Relaxed surfaces of La2O2BeSi (P63/mmc)

Miller indices refer to the conventional cell with roughly a = 4.0 Å, c = 14.9 Å. A slab's termination, or an adsorbate's site, needn't be the most stable one. Unless it was free, the lattice is the bulk crystal's, which may come from another functional.

A (10-12) slab (8 Be, 16 La, 16 O and 8 Si atoms), relaxed in r2SCAN:
48
Lattice="4.0138 0 0 0 17.2075 0 0 0 27.492" pbc="T T F"
O 0 4.099 7.117
La 2.007 5.041 7.602
Be 0 2.867 8.056
O 0 14.614 8.344
La 2.007 13.47 8.884
Si 2.007 2.286 9.026
Si 0 10.841 9.108
O 2.007 6.602 9.171
La 0 16.727 9.15
Be 2.007 10.357 9.979
O 2.007 15.891 9.981
La 0 7.827 10.072
Be 2.007 1.253 11.149
La 0 3.817 11.15
O 2.007 13.216 11.267
O 0 6.092 11.852
La 0 12.089 12.001
Si 2.007 9.327 12.094
Si 0 0.839 12.218
La 2.007 15.369 12.341
O 2.007 3.972 12.368
O 0 14.342 13.11
La 2.007 6.308 13.182
Be 0 8.895 13.153
La 2.007 2.473 14.31
Be 0 17.093 14.339
O 0 11.646 14.382
O 2.007 4.809 15.124
La 2.007 10.62 15.151
Si 0 7.942 15.274
Si 2.007 16.662 15.398
La 0 13.899 15.491
O 0 2.689 15.64
O 2.007 12.773 16.225
La 0 4.964 16.342
Be 2.007 7.528 16.343
La 0 0.954 17.42
O 2.007 10.097 17.511
Be 2.007 15.632 17.513
O 2.007 2.179 18.321
La 0 9.261 18.342
Si 0 15.147 18.384
Si 2.007 6.495 18.466
La 2.007 12.518 18.608
O 0 11.375 19.148
Be 0 5.914 19.436
La 2.007 3.74 19.89
O 0 4.682 20.375

A (0001) slab (2 Be, 4 La, 4 O and 2 Si atoms), relaxed in r2SCAN:
12
Lattice="4.0138 0 0 -2.0069 3.4761 0 0 0 29.5548" pbc="T T F"
O 0 2.317 7.951
La 2.007 1.159 8.504
Si 0 0 10.849
Be 0 2.317 10.793
La 2.007 1.159 13.228
O 0 2.317 13.869
O 2.007 1.159 15.686
La 0 2.317 16.327
Si 0 0 18.706
Be 2.007 1.159 18.762
La 0 2.317 21.051
O 2.007 1.159 21.604

A (10-13) slab (8 Be, 16 La, 16 O and 8 Si atoms), relaxed in r2SCAN:
48
Lattice="4.0138 0 0 2.0069 18.8816 0 0 0 27.1889" pbc="T T F"
O 4.014 13.69 8.528
O 2.007 1.788 8.657
Si 4.014 9.722 8.706
La 2.007 12.543 8.899
Be 2.007 0.373 9.242
La 4.014 2.825 9.159
O 2.007 4.943 9.447
La 4.014 6.702 9.375
Be 2.007 9.098 9.426
La 4.014 15.721 9.681
Si 2.007 18.388 10.005
O 2.007 14.633 10.328
O 2.007 11.795 11.189
O 4.014 3.352 11.332
Si 2.007 7.799 11.393
La 4.014 10.6 11.754
La 2.007 4.592 11.932
Be 2.007 17.082 11.918
La 2.007 0.753 12.377
Be 4.014 7.164 12.362
La 2.007 13.805 12.566
Si 4.014 16.439 12.893
O 4.014 12.625 13.185
O 4.014 0.695 13.595
O 2.007 2.827 13.594
O 4.014 9.779 14.004
Si 4.014 5.966 14.296
La 2.007 8.599 14.623
La 4.014 2.769 14.812
Be 4.014 15.241 14.827
Be 2.007 5.322 15.27
La 2.007 17.813 15.257
La 4.014 11.804 15.435
Si 2.007 14.605 15.796
O 2.007 0.171 15.857
O 2.007 10.609 16
O 2.007 7.771 16.861
Si 2.007 4.017 17.183
La 4.014 6.683 17.508
O 2.007 17.461 17.742
Be 2.007 13.307 17.762
La 4.014 15.703 17.814
Be 4.014 3.15 17.947
La 2.007 0.698 18.029
La 2.007 9.862 18.29
O 4.014 1.735 18.532
Si 4.014 12.683 18.483
O 4.014 8.715 18.661
